Relaxed structures from a DFT study of interstitial O in amorphous In-Ga-Zn oxide (In:Ga:Zn = 2:1:3)

They can include metastable forms and reference structures, such as a clean host or a free molecule. Learned potentials proposed many of the starting structures, and made any amorphous part.

A periodic cell (Ga12In24O90Zn36), relaxed in r2SCAN:
162
Lattice="12.5641 0 0 0 12.5641 0 0 0 12.5641" pbc="T T T"
In 9.754 1.591 0.111
O 8.53 10.237 0.137
O 2.777 2.061 0.234
Zn 5.471 7.079 0.187
O 3.705 4.918 0.358
O 0.857 6.943 0.435
O 10.297 5.582 0.52
Zn 4.113 9.809 0.467
O 6.561 5.571 0.744
In 0.284 8.921 0.721
Ga 0.918 2.174 0.849
O 5.729 2.288 0.798
Zn 2.633 6.401 0.832
O 3.923 11.915 0.806
O 0.649 0.339 0.882
O 3.892 7.932 0.953
O 11.547 2.558 1.091
Zn 1.962 11.576 1.146
O 8.645 3.138 1.173
O 6.955 8.227 1.473
Ga 11.595 12.309 1.513
In 5.177 4.213 1.663
O 11.583 10.433 1.652
O 9.791 0.255 1.811
Zn 8.814 11.164 1.868
O 6.916 11.774 1.959
Zn 6.56 1.222 2.098
Ga 10.488 6.077 2.275
O 11.266 7.799 2.29
Zn 6.536 9.823 2.474
O 1.474 8.81 2.664
O 4.586 9.945 2.714
Zn 4.172 11.943 2.721
O 1.13 2.67 2.783
O 2.356 6.085 2.825
Zn 11.767 3.331 2.856
In 7.086 6.577 2.868
Ga 8.43 3.593 2.995
O 8.929 5.587 3.03
O 5.044 6.26 3.035
O 11.919 5.251 3.09
In 3.701 7.839 3.093
Ga 10.845 9.418 3.068
O 2.225 11.795 3.107
O 6.715 4.266 3.202
In 0.547 6.967 3.171
O 9.088 9.852 3.316
O 11.827 0.273 3.449
O 3.994 3.514 3.382
Zn 2.184 4.244 3.368
O 7.811 1.748 3.476
Zn 9.864 1.177 3.561
O 5.229 0.631 3.709
O 10.099 3.102 3.892
In 1.14 0.829 4.139
In 1.527 10.086 4.313
Ga 4.438 2.099 4.512
Zn 5.315 4.8 4.525
O 11.836 9.992 4.531
In 7.25 12.521 4.472
O 6.713 10.468 4.582
O 7.103 7.767 4.707
Zn 4.75 10.2 4.662
Ga 8.328 9.147 4.945
O 9.313 12.473 4.933
O 3.274 8.884 4.95
Zn 11.129 11.768 5.027
O 9.838 7.873 5.084
O 0.255 7.447 5.187
O 2.815 1.581 5.313
O 1.546 4.915 5.336
O 5.518 3.032 5.636
O 1.296 11.653 5.636
O 12.517 2.313 5.785
Zn 10.75 3.298 5.766
O 7.816 5.212 5.851
O 4.835 6.029 5.887
Zn 11.441 8.606 5.936
Ga 0.072 5.834 5.994
Ga 9.292 6.321 5.952
Zn 1.688 3.077 6.141
O 10.867 5.278 6.29
In 7.399 3.28 6.441
O 4.383 11.079 6.37
O 7.098 0.201 6.539
Zn 3.114 5.67 6.457
O 8.44 10.039 6.625
Zn 3.015 0.004 6.679
In 6.487 6.94 6.67
Zn 9.231 0.421 6.922
O 9.331 2.539 6.895
O 11.168 12.303 6.909
In 6.495 10.768 7.02
In 3.664 9.204 7.19
O 2.843 3.973 7.434
O 8.521 7.296 7.406
O 1.585 9.342 7.372
Zn 12.216 1.367 7.474
In 0.243 11.034 7.505
O 5.717 8.809 7.555
O 11.389 9.376 7.681
O 0.394 6.29 7.804
O 1.371 0.317 7.863
O 3.168 7.129 7.936
O 4.34 0.761 8.1
O 6.373 2.866 8.244
Zn 6.502 0.908 8.25
Ga 1.415 7.736 8.263
In 9.331 9.271 8.368
In 4.185 2.783 8.505
O 12.212 3.763 8.633
O 6.278 5.985 8.721
O 8.474 0.907 8.838
Zn 1.464 4.358 8.823
In 11.131 5.577 8.829
O 9.171 4.771 9.031
O 6.444 11.418 9.12
In 9.521 2.671 9.21
O 11.446 1.327 9.277
O 3.801 10.079 9.283
In 8.189 6.703 9.445
O 10.356 7.541 9.426
Zn 1.931 0.802 9.555
Zn 6.571 4.249 9.6
In 4.237 6.188 9.601
Zn 4.552 12.037 9.608
O 2.312 2.626 9.717
O 0.181 10.871 9.697
O 7.767 8.776 9.837
Zn 11.794 9.006 9.783
O 9.772 10.863 9.84
In 5.752 9.301 9.925
O 1.112 8.242 10.012
O 4.621 4.14 10.081
Zn 8.207 12.002 10.061
Zn 11.312 12.19 10.13
O 2.275 5.503 10.229
Zn 12.281 2.732 10.339
In 2.045 10.228 10.454
O 11.774 5.675 10.841
O 2.839 12.243 10.773
O 5.118 1.101 10.917
O 5.058 7.541 10.887
O 7.464 3.411 11.061
Zn 0.903 6.552 11.113
O 10.318 2.968 11.167
In 2.869 3.739 11.448
O 8.485 6.738 11.548
Zn 10.522 7.033 11.567
Ga 6.556 1.95 11.73
O 7.82 0.541 11.817
O 11.323 8.854 11.767
O 5.608 10.226 11.837
Zn 10.216 10.479 11.829
O 0.715 3.388 11.91
Ga 3.763 0.688 12.13
O 10.881 12.346 12.064
Zn 11.514 4.254 12.326
Zn 7.916 8.459 12.301
In 8.322 4.795 12.486
O 1.945 10.011 12.53
Zn 6.885 11.451 12.505
